Relaxed surfaces of ZrSc2S5 (C2/m)

Miller indices refer to the conventional cell with roughly a = 12.5 Å, b = 3.7 Å, c = 9.2 Å, beta = 122.3°. A slab's termination, or an adsorbate's site, needn't be the most stable one. Unless it was free, the lattice is the bulk crystal's, which may come from another functional.

A (100) slab (15 S, 6 Sc and 3 Zr atoms), relaxed in r2SCAN:
24
Lattice="3.6779 0 0 0 9.2417 0 0 0 29.654" pbc="T T F"
S 0 0.75 7.618
S 1.839 3.961 8.476
Sc 1.839 8.771 8.818
Zr 0 2.492 9.444
S 0 7.067 9.484
Sc 1.839 5.531 10.477
S 1.839 1.127 10.64
S 0 4.09 11.513
S 1.839 6.726 12.81
S 0 0.56 13.837
Sc 0 5.26 13.861
S 1.839 3.711 14.827
Zr 1.839 8.332 14.827
Sc 0 2.162 15.793
S 0 6.863 15.817
S 1.839 0.697 16.844
S 0 3.333 18.141
S 1.839 6.295 19.014
Sc 1.839 1.891 19.177
S 0 0.355 20.17
Zr 0 4.931 20.21
Sc 1.839 7.893 20.836
S 1.839 3.461 21.178
S 0 6.672 22.036
